Relaxed surfaces of Hg3Ti5 (Cmmm)

Miller indices refer to the conventional cell with roughly a = 8.3 Å, b = 8.4 Å, c = 4.2 Å. A slab's termination, or an adsorbate's site, needn't be the most stable one. Unless it was free, the lattice is the bulk crystal's, which may come from another functional.

A (221) slab (12 Hg and 20 Ti atoms, net moment 30.7 μB), relaxed in r2SCAN:
32
Lattice="5.9727 0 0 0.3126 10.169 0 0 0 22.088" pbc="T T F"
Hg 4.754 9.416 7.225
Hg 0.276 6.809 7.285
Ti 3.09 1.759 7.435
Hg 1.758 4.191 7.362
Ti 4.824 4.286 7.45
Ti 0.153 1.67 7.562
Ti 3.263 6.722 7.557
Ti 1.775 9.354 7.596
Ti 4.738 7.617 9.736
Ti 2.942 -0.001 9.786
Ti 1.518 2.435 9.818
Hg 4.448 2.57 9.77
Ti 3.124 5.058 9.776
Ti 6.116 5.079 9.779
Hg 1.792 7.543 9.947
Hg 6.221 10.109 9.941
Hg 6.037 3.395 12.147
Hg 4.493 5.961 12.141
Hg 1.525 0.765 12.318
Ti 4.454 0.9 12.27
Ti 3.03 3.336 12.302
Ti 3.161 8.446 12.312
Ti 6.142 8.425 12.309
Ti 1.547 5.887 12.352
Ti 5.82 1.665 14.526
Ti 4.511 4.15 14.492
Ti 3.022 6.782 14.531
Ti 1.461 9.219 14.638
Ti 2.883 1.576 14.653
Hg 4.527 9.313 14.726
Hg 6.009 6.695 14.803
Hg 1.531 4.088 14.863

A (221) slab with H added as an adsorbate (1 H, 24 Hg and 40 Ti atoms, net moment 60.3 μB), relaxed in r2SCAN with the first 32 atoms held:
65
Lattice="-5.66 10.169 0 -11.9453 0 0 0 0 22.088" pbc="T T F"
Hg -11.669 6.809 6.035
Hg -5.696 6.809 6.035
Hg -13.164 9.416 5.975
Hg -7.191 9.416 5.975
Hg -10.187 4.191 6.112
Hg -4.215 4.191 6.112
Ti -8.855 1.759 6.185
Ti -2.883 1.759 6.185
Ti -13.094 4.286 6.2
Ti -7.121 4.286 6.2
Ti -11.793 1.67 6.312
Ti -5.82 1.67 6.312
Ti -14.655 6.722 6.307
Ti -8.682 6.722 6.307
Ti -16.143 9.354 6.346
Ti -10.171 9.354 6.346
Ti -9.003 -0.001 8.536
Ti -3.03 -0.001 8.536
Hg -7.497 2.57 8.52
Hg -1.525 2.57 8.52
Ti -11.802 5.079 8.529
Ti -8.821 5.058 8.526
Ti -5.829 5.079 8.529
Ti -2.849 5.058 8.526
Ti -13.18 7.617 8.486
Ti -7.207 7.617 8.486
Ti -10.427 2.435 8.568
Ti -4.454 2.435 8.568
Hg -16.126 7.543 8.697
Hg -10.153 7.543 8.697
Hg -11.697 10.109 8.691
Hg -5.724 10.109 8.691
Hg -11.891 3.391 10.898
Hg -5.909 3.389 10.9
Hg -13.424 5.959 10.893
Hg -7.451 5.958 10.889
Ti -7.493 0.899 11.028
Ti -1.522 0.891 11.016
Ti -8.92 3.341 11.043
Hg -10.425 0.767 11.064
Hg -4.444 0.757 11.067
Ti -2.944 3.322 11.066
Ti -10.397 5.88 11.098
Ti -4.422 5.885 11.097
Ti -14.76 8.446 11.058
Ti -11.771 8.424 11.063
Ti -8.782 8.44 11.055
Ti -5.802 8.423 11.055
Ti -7.443 4.143 13.236
Ti -13.415 4.152 13.247
Ti -12.115 1.661 13.269
Ti -6.084 1.662 13.293
Ti -14.901 6.785 13.278
Ti -8.931 6.78 13.27
Ti -9.062 1.568 13.393
Ti -3.134 1.566 13.444
Ti -16.462 9.224 13.385
Ti -10.49 9.226 13.417
Hg -11.912 6.697 13.542
Hg -5.945 6.697 13.547
Hg -13.396 9.308 13.474
Hg -7.423 9.314 13.468
Hg -10.421 4.08 13.609
Hg -4.441 4.111 13.603
H -4.698 0.763 14.324

A (221) slab with H added as an adsorbate (1 H, 24 Hg and 40 Ti atoms, net moment 60.4 μB), relaxed in r2SCAN with the first 32 atoms held:
65
Lattice="-5.66 10.169 0 -11.9453 0 0 0 0 22.088" pbc="T T F"
Hg -11.669 6.809 6.035
Hg -5.696 6.809 6.035
Hg -13.164 9.416 5.975
Hg -7.191 9.416 5.975
Hg -10.187 4.191 6.112
Hg -4.215 4.191 6.112
Ti -8.855 1.759 6.185
Ti -2.883 1.759 6.185
Ti -13.094 4.286 6.2
Ti -7.121 4.286 6.2
Ti -11.793 1.67 6.312
Ti -5.82 1.67 6.312
Ti -14.655 6.722 6.307
Ti -8.682 6.722 6.307
Ti -16.143 9.354 6.346
Ti -10.171 9.354 6.346
Ti -9.003 -0.001 8.536
Ti -3.03 -0.001 8.536
Hg -7.497 2.57 8.52
Hg -1.525 2.57 8.52
Ti -11.802 5.079 8.529
Ti -8.821 5.058 8.526
Ti -5.829 5.079 8.529
Ti -2.849 5.058 8.526
Ti -13.18 7.617 8.486
Ti -7.207 7.617 8.486
Ti -10.427 2.435 8.568
Ti -4.454 2.435 8.568
Hg -16.126 7.543 8.697
Hg -10.153 7.543 8.697
Hg -11.697 10.109 8.691
Hg -5.724 10.109 8.691
Hg -11.896 3.392 10.905
Hg -5.911 3.393 10.894
Hg -13.427 5.961 10.892
Hg -7.455 5.958 10.889
Ti -7.491 0.901 11.024
Ti -1.521 0.898 11.02
Ti -8.923 3.333 11.042
Ti -2.952 3.338 11.046
Hg -10.429 0.766 11.067
Hg -4.435 0.769 11.087
Ti -10.406 5.885 11.097
Ti -4.428 5.887 11.098
Ti -14.759 8.449 11.065
Ti -11.773 8.425 11.061
Ti -8.788 8.441 11.055
Ti -5.805 8.423 11.055
Ti -7.445 4.138 13.235
Ti -12.137 1.67 13.297
Ti -6.118 1.658 13.273
Ti -13.436 4.114 13.263
Ti -14.904 6.78 13.276
Ti -8.932 6.777 13.274
Ti -9.071 1.567 13.388
Ti -3.039 1.607 13.449
Ti -16.461 9.21 13.383
Ti -10.484 9.207 13.382
Hg -11.923 6.676 13.548
Hg -5.947 6.691 13.545
Hg -13.391 9.308 13.483
Hg -7.43 9.303 13.473
Hg -10.414 4.083 13.598
Hg -4.464 4.088 13.609
H -1.575 2.519 14.365
